Relaxed point defects in CeO2 (Fm-3m)

Each is one defect in a periodic cell, named by the atoms that it adds and removes. Nearby atoms may have rearranged, and its site needn't be the most stable one. Unless it was free, the lattice is the bulk crystal's, which may come from another functional.

Ca in place of one Ce atom (CaCe19O40, charge +2), loosely relaxed in r2SCAN:
60
Lattice="-2.7188 5.4376 8.1563 8.1563 5.4376 2.7188 -8.1563 5.4376 -2.7188" pbc="T T T"
O -4.163 6.844 -1.347
Ce -2.665 2.69 -0.017
Ce -5.381 5.336 0.028
Ce 0.017 5.441 0.013
Ce -2.734 8.127 0.032
Ca -0.221 10.595 0.011
O 1.32 1.304 0.693
O -6.807 6.782 1.107
O -1.353 4.075 1.337
O -4.061 4.046 1.351
O 1.384 4.029 1.376
O 4.107 4.176 1.38
O -4.075 6.748 1.371
O 1.37 6.791 1.358
O -1.485 9.385 1.44
O -4.138 9.5 1.352
O 1.395 9.497 1.426
O -1.333 6.752 1.452
Ce -0.08 2.763 2.727
Ce -2.712 5.45 2.747
Ce 2.724 5.468 2.72
Ce -5.442 8.162 2.672
Ce -2.719 10.871 2.705
Ce 0.004 8.154 2.752
O -1.348 4.094 4.046
O -9.474 9.507 4.024
O 1.319 4.07 4.098
O 1.382 6.776 4.076
O 4.104 6.782 4.067
O 6.821 6.81 4.125
O -4.075 6.859 4.054
O 1.375 9.5 4.114
O -6.77 9.559 4.09
O -4.077 9.553 4.07
O -1.355 9.559 4.084
O -4.113 12.265 4.092
O -1.38 12.272 4.098
O -1.345 6.821 4.314
Ce 0.056 5.374 5.425
Ce -2.777 8.246 5.402
Ce 2.747 8.16 5.429
Ce -5.457 10.91 5.446
Ce -0.003 10.91 5.396
Ce -2.744 13.601 5.461
O -4.02 6.834 6.745
O 1.348 12.29 6.69
O 1.288 6.857 6.783
O -6.763 9.546 6.795
O -4.058 9.529 6.781
O -1.311 9.474 6.779
O 1.436 9.612 6.796
O 4.116 9.557 6.768
O -4.104 12.192 6.848
O -1.369 12.217 6.81
O -1.393 6.729 7.459
Ce 2.786 10.931 8.146
Ce -0.01 13.618 8.145
Ce 0.184 8.386 8.155
O 3.978 9.394 9.434
O 1.391 12.28 9.472

Ca in place of one Ce atom (CaCe19O40, charge +1, atomic moments summing to 0.9 μB), loosely relaxed in r2SCAN:
60
Lattice="-2.7188 5.4376 8.1563 8.1563 5.4376 2.7188 -8.1563 5.4376 -2.7188" pbc="T T T"
O -4.142 6.849 -1.345
Ce -2.667 2.686 -0.013
Ce -5.377 5.338 0.024
Ce 0.018 5.44 0.016
Ce -2.727 8.133 0.035
Ca -0.22 10.618 0.012
O 1.331 1.324 0.681
O -6.803 6.786 1.084
O -4.061 4.053 1.348
O -1.353 4.076 1.336
O 1.388 4.036 1.381
O 4.116 4.188 1.385
O -4.07 6.756 1.371
O 1.372 6.792 1.358
O -1.474 9.388 1.443
O -4.133 9.508 1.355
O 1.395 9.499 1.439
O -1.33 6.752 1.465
Ce -0.088 2.765 2.729
Ce -2.709 5.449 2.744
Ce 2.731 5.47 2.721
Ce -5.433 8.175 2.675
Ce 0.012 8.17 2.746
Ce -2.71 10.884 2.705
O -1.345 4.104 4.04
O -4.069 6.859 4.042
O -9.472 9.507 4.022
O 1.328 4.076 4.101
O 1.385 6.784 4.063
O 4.1 6.789 4.065
O 6.811 6.808 4.136
O 1.378 9.504 4.129
O -6.764 9.564 4.087
O -4.073 9.554 4.074
O -1.349 9.57 4.083
O -4.11 12.264 4.096
O -1.372 12.276 4.116
O -1.345 6.824 4.349
Ce 0.062 5.373 5.43
Ce 2.75 8.161 5.433
Ce -2.782 8.253 5.405
Ce -5.447 10.91 5.445
Ce -0.004 10.915 5.4
Ce -2.734 13.613 5.469
O -4.035 6.829 6.738
O 1.352 12.302 6.675
O 1.303 6.868 6.779
O -6.759 9.549 6.791
O -4.056 9.533 6.787
O -1.302 9.48 6.778
O 1.451 9.624 6.8
O 4.127 9.562 6.768
O -1.368 12.216 6.818
O -4.097 12.19 6.857
O -1.389 6.755 7.485
Ce -0.015 13.628 8.145
Ce 0.205 8.39 8.157
Ce 2.798 10.95 8.153
O 3.985 9.395 9.434
O 1.385 12.293 9.474

Ca in place of one Ce atom (CaCe38O78, charge -2), relaxed in r2SCAN:
117
Lattice="-8.1563 5.4376 8.1563 -8.1563 -8.1563 5.4376 8.1563 5.4376 8.1563" pbc="T T T"
Ca -0.001 0 0
O -1.411 -1.412 1.407
Ce -2.696 -0.001 2.696
O -4.08 -4.081 4.074
O -4.079 -1.363 4.079
O -1.355 -1.359 4.095
O -4.078 1.362 4.075
O -1.357 1.35 4.104
O 1.355 1.35 4.103
Ce -5.461 -5.46 5.438
Ce -2.721 -2.718 5.43
Ce -5.437 0.007 5.438
Ce -0.002 -0.002 5.441
Ce -2.721 2.715 5.438
Ce 2.719 2.716 5.439
O -6.747 4.031 6.744
O -6.747 -6.749 6.849
O -6.802 -4.061 6.796
O -4.08 -4.077 6.801
O -6.794 -1.359 6.797
O -4.079 -1.36 6.796
O -1.365 -1.36 6.798
O -6.802 1.341 6.797
O -4.08 1.359 6.793
O -1.361 1.359 6.814
O 1.359 1.359 6.814
O -4.056 4.082 6.801
O -1.353 4.075 6.798
O 1.35 4.074 6.797
O 4.055 4.082 6.802
Ce -8.157 -5.466 8.135
Ce -5.437 -2.726 8.155
Ce -8.157 -0.004 8.154
Ce -2.721 0 8.163
Ce -5.461 2.741 8.155
Ce -0.001 2.714 8.166
Ce -2.717 5.438 8.157
Ce 2.716 5.437 8.155
O -9.521 -4.086 9.516
O -6.793 -4.085 9.517
O -4.077 -4.081 9.517
O -9.518 -1.377 9.516
O -6.796 -1.377 9.515
O -4.078 -1.355 9.515
O -1.355 -1.36 9.498
O -9.512 1.333 9.506
O -6.802 1.333 9.507
O -4.08 1.361 9.518
O -1.365 1.361 9.524
O 1.363 1.361 9.523
O -4.057 4.083 9.511
O -1.351 4.079 9.519
O 1.351 4.079 9.519
O 4.055 4.083 9.511
O -6.747 4.025 9.562
Ce -8.157 2.739 10.846
Ce -8.157 -2.729 10.87
Ce -2.697 -2.718 10.898
Ce -10.877 -0.001 10.871
Ce -5.436 -0.002 10.872
Ce -0.001 -0.021 10.904
Ce -2.721 2.721 10.878
Ce 2.72 2.72 10.878
Ce -5.461 5.437 10.851
Ce -0.001 5.447 10.879
O -12.213 -1.364 12.239
O -9.509 -1.36 12.23
O -6.807 -1.36 12.231
O -4.101 -1.365 12.238
O -1.411 -1.306 12.187
O -9.521 1.358 12.227
O -6.793 1.358 12.226
O -4.078 1.357 12.231
O -1.356 1.386 12.243
O 1.354 1.386 12.244
O -4.08 4.074 12.234
O -1.362 4.095 12.234
O 1.36 4.095 12.233
O -4.081 6.8 12.233
O -1.365 6.805 12.232
O 1.363 6.805 12.233
O -6.803 4.079 12.252
Ce -8.157 0.004 13.584
Ce -2.697 -0.023 13.595
Ce -5.436 2.719 13.587
Ce 0 2.723 13.596
Ce -2.721 5.444 13.594
Ce 0 8.185 13.614
O -12.213 -1.363 14.948
O -4.101 -1.363 14.948
O -9.517 1.36 14.936
O -6.797 1.359 14.936
O -4.078 6.796 14.949
O -1.411 9.468 14.9
O -9.508 -1.355 14.953
O -6.805 -1.356 14.952
O -1.41 -1.312 15.005
O -4.078 1.36 14.957
O -1.355 1.378 14.952
O -6.793 4.078 14.952
O -4.079 4.079 14.953
O -1.364 4.078 14.952
O -1.356 6.78 14.954
Ce -10.877 0.003 16.31
Ce -5.437 0.004 16.311
Ce -8.156 2.72 16.309
Ce -2.721 2.712 16.312
Ce -5.437 5.437 16.32
Ce -2.697 8.179 16.311
O -9.513 1.368 17.646
O -6.801 1.368 17.645
O -4.08 1.356 17.675
O -6.803 4.078 17.654
O -4.079 4.082 17.671
O -4.078 6.799 17.675
Ce -5.462 2.72 19.054
O -6.747 4.131 20.342

Ca in place of one Ce atom (CaCe38O78), relaxed in r2SCAN:
117
Lattice="-8.1563 5.4376 8.1563 -8.1563 -8.1563 5.4376 8.1563 5.4376 8.1563" pbc="T T T"
O -1.466 -1.472 1.431
Ce -2.713 0 2.704
O 1.365 1.356 3.799
O -4.005 -4.01 4.059
O -4.064 -1.336 4.074
O -1.323 -1.331 4.098
O -4.068 1.372 4.075
O -1.342 1.376 4.121
O -6.804 -6.803 4.67
Ce -5.268 -5.271 5.429
Ce -2.659 -2.665 5.438
Ce -5.425 0.011 5.433
Ce 0.01 0.006 5.424
Ce -2.711 2.709 5.444
Ce 2.727 2.722 5.403
O -6.799 -6.809 6.162
O 1.365 1.359 6.689
O -6.765 4.028 6.741
O -6.751 -4.088 6.81
O -4.005 -4.005 6.807
O -6.785 -1.375 6.789
O -4.064 -1.323 6.798
O -1.337 -1.341 6.788
O -6.798 1.338 6.802
O -4.079 1.382 6.795
O -1.354 1.364 6.818
O -4.059 4.099 6.816
O -1.36 4.087 6.788
O 1.344 4.072 6.789
O 4.028 4.074 6.779
Ce -8.226 -5.405 8.129
Ce -0.002 2.729 8.139
Ce -5.433 -2.7 8.17
Ce -8.154 -0.01 8.151
Ce -2.724 0.01 8.156
Ce -5.471 2.73 8.161
O -9.521 -4.089 9.488
O -6.811 -4.08 9.523
O -4.081 -4.091 9.506
O -9.514 -1.385 9.513
O -6.789 -1.369 9.514
O -4.076 -1.353 9.516
O -1.35 -1.338 9.483
O -9.513 1.306 9.506
O -6.803 1.342 9.51
O -4.082 1.375 9.52
O -1.367 1.367 9.541
O 1.338 1.36 9.452
O -4.059 4.1 9.51
O -1.363 4.088 9.505
O 1.336 4.078 9.51
O 4.028 4.075 9.498
O -6.764 4.036 9.604
Ce 2.718 2.743 10.848
Ce -8.151 -2.722 10.873
Ce -2.714 -2.722 10.888
Ce -10.849 -0.004 10.853
Ce -5.431 0.007 10.878
Ce -0.07 0.032 10.894
Ce -8.149 2.721 10.867
Ce -2.714 2.721 10.877
Ce -5.393 5.366 10.861
Ce 0.001 5.443 10.873
O -9.516 -1.352 12.233
O -6.806 -1.355 12.228
O -4.095 -1.368 12.236
O -12.234 -1.318 12.211
O -1.405 -1.331 12.167
O -9.482 1.372 12.233
O -6.768 1.363 12.236
O -4.056 1.352 12.243
O -1.335 1.378 12.242
O 1.405 1.356 12.191
O -4.069 4.065 12.214
O -1.348 4.083 12.232
O 1.368 4.079 12.227
O -4.071 6.775 12.249
O -1.357 6.804 12.232
O 1.368 6.795 12.232
O -6.765 4.087 12.319
Ce -10.863 -2.697 13.593
Ce -5.447 -2.723 13.58
Ce -8.146 0.014 13.593
Ce -2.705 -0.039 13.591
Ce -5.424 2.705 13.613
Ce 0.023 2.727 13.588
Ce -2.71 5.439 13.601
Ce 0.002 8.157 13.607
O -4.096 -1.369 14.942
O -6.78 1.365 14.945
O -1.339 1.37 14.937
O -4.074 4.079 14.945
O -1.35 4.057 14.944
O -1.463 9.409 14.881
O -9.519 -1.351 14.953
O -6.806 -1.356 14.952
O -12.237 -1.313 14.976
O -1.4 -1.334 15.021
O -9.477 1.374 14.955
O -4.063 1.351 14.969
O -1.356 6.749 14.954
O -4.09 6.786 14.959
O -6.786 4.082 15.073
Ce -10.849 0.005 16.325
Ce -5.434 -0.008 16.307
Ce -8.151 2.718 16.343
Ce -2.723 2.723 16.306
Ce -5.431 5.437 16.336
Ce -2.738 8.139 16.302
Ca -0.192 10.679 16.314
O -6.778 1.366 17.645
O -4.077 4.059 17.649
O -9.5 1.376 17.651
O -4.079 1.358 17.701
O -4.096 6.778 17.675
O -6.794 4.08 17.951
Ce -5.4 2.647 19.06

Ca in place of one Ce atom (CaCe38O78, charge -1, atomic moments summing to 0.9 μB), relaxed in r2SCAN:
117
Lattice="-8.1563 5.4376 8.1563 -8.1563 -8.1563 5.4376 8.1563 5.4376 8.1563" pbc="T T T"
O -1.408 -1.41 1.405
Ce -2.699 -0.004 2.697
O -4.081 -4.081 4.074
O -4.077 -1.363 4.077
O -1.356 -1.359 4.093
O -4.078 1.36 4.074
O -1.357 1.351 4.099
O 1.355 1.351 4.099
Ce -5.458 -5.457 5.433
Ce -2.72 -2.718 5.43
Ce -5.435 0.008 5.437
Ce -0.001 -0.003 5.439
Ce -2.721 2.714 5.436
Ce 2.72 2.715 5.436
O -6.748 4.032 6.747
O -6.748 -6.751 6.846
O -6.803 -4.063 6.794
O -4.078 -4.078 6.799
O -6.794 -1.36 6.796
O -4.08 -1.36 6.795
O -1.363 -1.36 6.797
O -6.803 1.343 6.797
O -4.079 1.36 6.795
O -1.361 1.359 6.81
O 1.36 1.359 6.81
O -4.062 4.081 6.8
O -1.355 4.074 6.797
O 1.353 4.073 6.796
O 4.062 4.081 6.8
Ce -8.157 -5.462 8.138
Ce -5.435 -2.726 8.156
Ce -8.157 -0.003 8.156
Ce -2.721 -0.001 8.163
Ce -5.458 2.738 8.158
Ce -0.001 2.715 8.165
Ce -2.716 5.437 8.156
Ce 2.715 5.437 8.155
Ca 8.155 5.436 8.154
O -9.521 -4.086 9.516
O -6.792 -4.086 9.516
O -4.077 -4.08 9.518
O -9.518 -1.376 9.515
O -6.796 -1.376 9.514
O -4.077 -1.356 9.516
O -1.355 -1.361 9.498
O -9.512 1.335 9.507
O -6.802 1.335 9.508
O -4.082 1.361 9.518
O -1.365 1.36 9.522
O 1.363 1.36 9.521
O -4.057 4.083 9.511
O -1.353 4.079 9.518
O 1.352 4.079 9.518
O 4.055 4.083 9.51
O -6.75 4.027 9.56
Ce -8.157 2.738 10.849
Ce -8.156 -2.727 10.871
Ce -2.699 -2.715 10.894
Ce -10.876 -0.001 10.872
Ce -5.438 -0.002 10.872
Ce 0 -0.019 10.899
Ce -2.719 2.72 10.876
Ce 2.718 2.719 10.876
Ce -5.459 5.433 10.854
Ce -0.001 5.446 10.877
O -12.213 -1.364 12.238
O -9.51 -1.361 12.23
O -6.805 -1.36 12.231
O -4.101 -1.365 12.238
O -1.408 -1.308 12.188
O -9.52 1.359 12.227
O -6.793 1.359 12.226
O -4.076 1.357 12.231
O -1.356 1.384 12.24
O 1.355 1.383 12.241
O -4.081 4.074 12.232
O -1.362 4.095 12.234
O 1.36 4.095 12.233
O -4.081 6.798 12.231
O -1.364 6.804 12.232
O 1.363 6.805 12.233
O -6.802 4.079 12.25
Ce -8.157 0.004 13.584
Ce -2.7 -0.019 13.59
Ce -5.437 2.719 13.587
Ce 0 2.722 13.592
Ce -2.722 5.445 13.593
Ce 0 8.18 13.61
O -12.219 -1.362 14.949
O -4.095 -1.362 14.949
O -9.518 1.36 14.939
O -6.796 1.36 14.939
O -1.409 9.469 14.903
O -9.51 -1.355 14.953
O -6.802 -1.355 14.952
O -1.409 -1.313 15.002
O -4.079 1.36 14.955
O -1.355 1.375 14.951
O -6.794 4.078 14.952
O -4.077 4.079 14.952
O -1.363 4.078 14.952
O -4.078 6.797 14.95
O -1.355 6.782 14.954
Ce -10.877 0.003 16.312
Ce -5.436 0.004 16.312
Ce -8.156 2.721 16.31
Ce -2.722 2.712 16.312
Ce -5.437 5.437 16.319
Ce -2.7 8.175 16.315
O -6.801 1.367 17.65
O -9.512 1.367 17.65
O -4.08 1.358 17.676
O -6.802 4.077 17.656
O -4.08 4.082 17.671
O -4.076 6.799 17.675
Ce -5.459 2.722 19.051
O -6.75 4.128 20.344

Ca in place of one Ce atom (CaCe19O40, charge +1, atomic moments summing to 0.9 μB), loosely relaxed in HSE06:
60
Lattice="-2.7188 5.4376 8.1563 8.1563 5.4376 2.7188 -8.1563 5.4376 -2.7188" pbc="T T T"
O -4.134 6.859 -1.342
Ce -2.662 2.681 -0.025
Ce -5.359 5.313 0.049
Ce 0.019 5.437 0.019
Ce -2.722 8.131 0.04
Ca -0.227 10.609 0.013
O 1.344 1.332 0.672
O -6.811 6.78 1.055
O -4.066 4.046 1.347
O -1.358 4.076 1.328
O 1.389 4.033 1.382
O 4.114 4.192 1.386
O -4.068 6.754 1.37
O 1.368 6.783 1.354
O -1.478 9.387 1.437
O -4.142 9.503 1.354
O -1.328 6.749 1.485
O 1.408 9.478 1.465
Ce -0.121 2.775 2.743
Ce -2.716 5.451 2.741
Ce 2.724 5.476 2.718
Ce -5.431 8.169 2.672
Ce 0.018 8.169 2.749
Ce -2.705 10.889 2.698
O -1.346 4.105 4.027
O -4.073 6.859 4.034
O -9.449 9.487 4.008
O 1.322 4.07 4.11
O 1.384 6.778 4.057
O 4.095 6.783 4.062
O 1.378 9.498 4.148
O -6.752 9.569 4.09
O -4.067 9.554 4.067
O -1.35 9.576 4.074
O -4.115 12.268 4.1
O -1.376 12.279 4.13
O 6.793 6.823 4.152
O -1.347 6.824 4.374
Ce 0.081 5.354 5.412
Ce 2.747 8.152 5.439
Ce -2.803 8.269 5.378
Ce -0.013 10.913 5.4
Ce -5.45 10.919 5.455
Ce -2.739 13.612 5.478
O -4.055 6.844 6.72
O 1.345 12.305 6.655
O 1.302 6.873 6.776
O -4.051 9.537 6.776
O -1.293 9.479 6.772
O -6.752 9.554 6.795
O 1.456 9.626 6.816
O 4.13 9.566 6.764
O -1.372 12.209 6.825
O -4.098 12.192 6.87
O -1.376 6.766 7.499
Ce -0.018 13.627 8.144
Ce 0.231 8.418 8.161
Ce 2.807 10.955 8.152
O 3.992 9.396 9.429
O 1.377 12.294 9.465

Ca in place of one Ce atom (CaCe19O40), loosely relaxed in HSE06:
60
Lattice="-2.7188 5.4376 8.1563 8.1563 5.4376 2.7188 -8.1563 5.4376 -2.7188" pbc="T T T"
O -4.073 6.842 -1.342
Ce -2.692 2.679 -0.018
Ce -5.382 5.344 -0.017
Ce 0.02 5.438 0.019
Ce -2.714 8.145 0.031
Ca -0.181 10.677 0.002
O 1.366 1.347 0.715
O -6.802 6.786 1.035
O -4.08 4.057 1.329
O -1.369 4.074 1.324
O 1.372 4.065 1.396
O 4.093 4.16 1.392
O -4.078 6.766 1.367
O 1.346 6.78 1.352
O -1.462 9.407 1.428
O -4.133 9.507 1.365
O -1.344 6.755 1.484
O 1.406 9.449 1.456
Ce -0.101 2.76 2.695
Ce -2.728 5.444 2.736
Ce 2.701 5.461 2.721
Ce -5.427 8.164 2.674
Ce 0.008 8.171 2.747
Ce -2.705 10.875 2.708
O -1.354 4.094 4.016
O -4.073 6.833 4.044
O -9.457 9.458 3.999
O 1.321 4.069 4.124
O 1.358 6.786 4.058
O 4.062 6.785 4.062
O -4.067 9.526 4.085
O 1.369 9.509 4.134
O -6.759 9.557 4.096
O -1.353 9.55 4.081
O -4.081 12.25 4.095
O -1.354 12.262 4.127
O 6.74 6.823 4.156
O -1.362 6.809 4.383
Ce -2.786 8.223 5.444
Ce 2.737 8.154 5.432
Ce -5.426 10.909 5.447
Ce -0.014 10.895 5.404
Ce 0.052 5.364 5.458
Ce -2.727 13.607 5.466
O -4.122 6.835 6.722
O 1.352 12.286 6.656
O 1.365 6.848 6.768
O -6.758 9.544 6.783
O -4.054 9.525 6.788
O -1.309 9.519 6.773
O 4.114 9.547 6.754
O 1.43 9.591 6.81
O -1.361 12.213 6.825
O -4.069 12.195 6.862
O -1.352 6.793 7.396
Ce -0.027 13.613 8.145
Ce 0.163 8.331 8.159
Ce 2.77 10.919 8.154
O 3.996 9.409 9.426
O 1.336 12.275 9.47

Ca in place of one Ce atom (CaCe19O40, charge -1, atomic moments summing to 0.9 μB), relaxed in HSE06:
60
Lattice="-2.7188 5.4376 8.1563 8.1563 5.4376 2.7188 -8.1563 5.4376 -2.7188" pbc="T T T"
O -6.762 6.822 -1.465
Ce -2.698 2.681 -0.011
Ce -5.4 5.365 -0.018
Ce 0.009 5.439 0.009
Ce -2.709 8.162 0.007
Ca -0.075 10.795 -0.01
O -6.791 6.8 1.214
O -4.081 4.058 1.339
O -1.371 4.09 1.345
O 1.345 4.078 1.379
O 4.06 4.104 1.37
O -4.076 6.779 1.357
O -1.357 6.78 1.399
O 1.339 6.781 1.36
O -1.431 9.449 1.42
O -4.122 9.507 1.358
O 1.43 9.451 1.429
Ce -0.078 2.748 2.708
Ce 2.694 5.442 2.721
Ce -2.728 5.452 2.724
Ce -5.436 8.158 2.691
Ce -0.005 8.173 2.724
Ce -2.702 10.868 2.708
O -1.376 4.093 4.043
O -9.455 9.457 4.01
O 1.323 4.08 4.106
O -4.078 6.805 4.052
O 1.35 6.801 4.074
O 4.055 6.779 4.068
O 6.733 6.851 4.145
O -6.768 9.537 4.086
O -4.064 9.512 4.08
O -1.345 9.535 4.098
O 1.368 9.519 4.109
O -4.065 12.239 4.082
O -1.348 12.249 4.114
O -1.369 6.805 4.175
Ce 2.727 8.148 5.433
Ce -5.417 10.883 5.437
Ce -0.004 10.885 5.423
Ce 0.005 5.415 5.474
Ce -2.74 8.162 5.468
Ce -2.724 13.611 5.461
O -4.141 6.843 6.731
O 1.357 12.255 6.728
O 1.393 6.812 6.785
O -6.756 9.52 6.786
O -4.048 9.519 6.795
O -1.334 9.539 6.794
O 1.385 9.537 6.802
O 4.087 9.53 6.765
O -6.775 12.239 6.797
O -4.064 12.211 6.82
O -1.359 12.224 6.818
O -1.31 6.841 6.938
Ce 0.058 8.214 8.141
Ce 2.742 10.887 8.162
Ce -0.019 13.609 8.151
O 4.011 9.445 9.451
O 1.327 12.238 9.498

Ca in place of one Ce atom (CaCe19O40, charge -2), relaxed in HSE06:
60
Lattice="-2.7188 5.4376 8.1563 8.1563 5.4376 2.7188 -8.1563 5.4376 -2.7188" pbc="T T T"
O -6.729 6.856 -1.294
Ca 0.002 0.001 0.001
Ce -2.705 2.7 -0.005
Ce -5.446 5.438 -0.018
Ce 0.002 5.438 0.001
Ce -2.704 8.177 -0.006
O -4.081 4.072 1.35
O -1.362 4.092 1.341
O -1.362 6.787 1.341
O 1.342 4.09 1.364
O 4.051 4.086 1.378
O -6.796 6.791 1.386
O -4.081 6.805 1.35
O 1.341 6.786 1.364
O 4.05 6.792 1.377
O -4.104 9.523 1.36
O -1.424 9.458 1.427
O 1.428 9.457 1.425
Ce -0.005 2.701 2.706
Ce -2.721 5.438 2.701
Ce 2.701 5.438 2.722
Ce -5.437 8.157 2.721
Ce -0.005 8.177 2.706
Ce -2.699 10.877 2.71
O -9.45 9.457 4.013
O -1.377 4.085 4.05
O 1.351 4.072 4.083
O -4.077 6.79 4.052
O -1.375 6.791 4.05
O 1.351 6.805 4.083
O 4.052 6.79 4.079
O 6.734 6.857 4.146
O -6.769 9.525 4.079
O -4.067 9.51 4.075
O -1.341 9.523 4.107
O 1.36 9.524 4.107
O -4.068 12.243 4.075
O -1.34 12.229 4.108
Ce -0.019 5.438 5.447
Ce 2.721 8.158 5.438
Ce -5.417 10.876 5.434
Ce -2.712 8.137 5.451
Ce 0.004 10.877 5.458
Ce -2.712 13.614 5.451
O -4.144 6.856 6.734
O -1.294 6.857 6.731
O 1.386 6.79 6.798
O -6.767 9.524 6.78
O -4.058 9.528 6.794
O -1.355 9.527 6.816
O 1.364 9.509 6.807
O 4.079 9.524 6.771
O -6.768 12.229 6.78
O -4.059 12.223 6.794
O -1.355 12.224 6.816
O 1.364 12.242 6.807
Ce -0.013 8.139 8.164
Ce 2.729 10.876 8.176
Ce -0.012 13.613 8.162
O 4.013 9.458 9.451

Ca in place of one Ce atom (CaCe19O40, charge +2), loosely relaxed in HSE06:
60
Lattice="-2.7188 5.4376 8.1563 8.1563 5.4376 2.7188 -8.1563 5.4376 -2.7188" pbc="T T T"
O -4.254 6.851 -1.35
Ce -2.636 2.704 -0.028
Ce 0.007 5.451 0.014
Ce -2.752 8.119 0.041
Ca -0.214 10.494 0.018
Ce -5.37 5.296 0.067
O 1.232 1.327 0.637
O -6.819 6.776 1.08
O -1.364 4.077 1.322
O -4.152 9.492 1.347
O -4.072 4.03 1.355
O 1.388 4.044 1.376
O 4.108 4.19 1.383
O -4.061 6.748 1.377
O 1.399 6.778 1.352
O -1.509 9.361 1.441
O -1.315 6.739 1.477
O 1.408 9.468 1.466
Ce -2.712 5.445 2.74
Ce 2.744 5.48 2.722
Ce -5.439 8.16 2.68
Ce -2.715 10.857 2.696
Ce -0.094 2.798 2.757
Ce 0.024 8.146 2.754
O -1.351 4.105 4.029
O -9.443 9.48 4.015
O -4.056 9.56 4.049
O 1.326 4.067 4.111
O 1.418 6.774 4.063
O 4.164 6.769 4.07
O 6.916 6.82 4.105
O -4.083 6.857 4.063
O -6.746 9.559 4.097
O -1.342 9.581 4.066
O -4.171 12.27 4.1
O -1.409 12.28 4.093
O 1.373 9.488 4.155
O -1.337 6.83 4.34
Ce 0.069 5.343 5.401
Ce 2.749 8.15 5.436
Ce -2.779 8.287 5.36
Ce -0.016 10.93 5.39
Ce -5.484 10.906 5.454
Ce -2.757 13.597 5.459
O 1.33 12.297 6.656
O -3.924 6.836 6.761
O 1.184 6.862 6.788
O -6.751 9.549 6.801
O -4.059 9.531 6.763
O -1.292 9.491 6.767
O 1.462 9.627 6.822
O 4.125 9.565 6.761
O -1.405 12.214 6.807
O -4.157 12.182 6.872
O -1.491 6.756 7.512
Ce 2.815 10.93 8.145
Ce -0.004 13.61 8.14
Ce 0.203 8.455 8.158
O 3.978 9.379 9.41
O 1.453 12.288 9.459
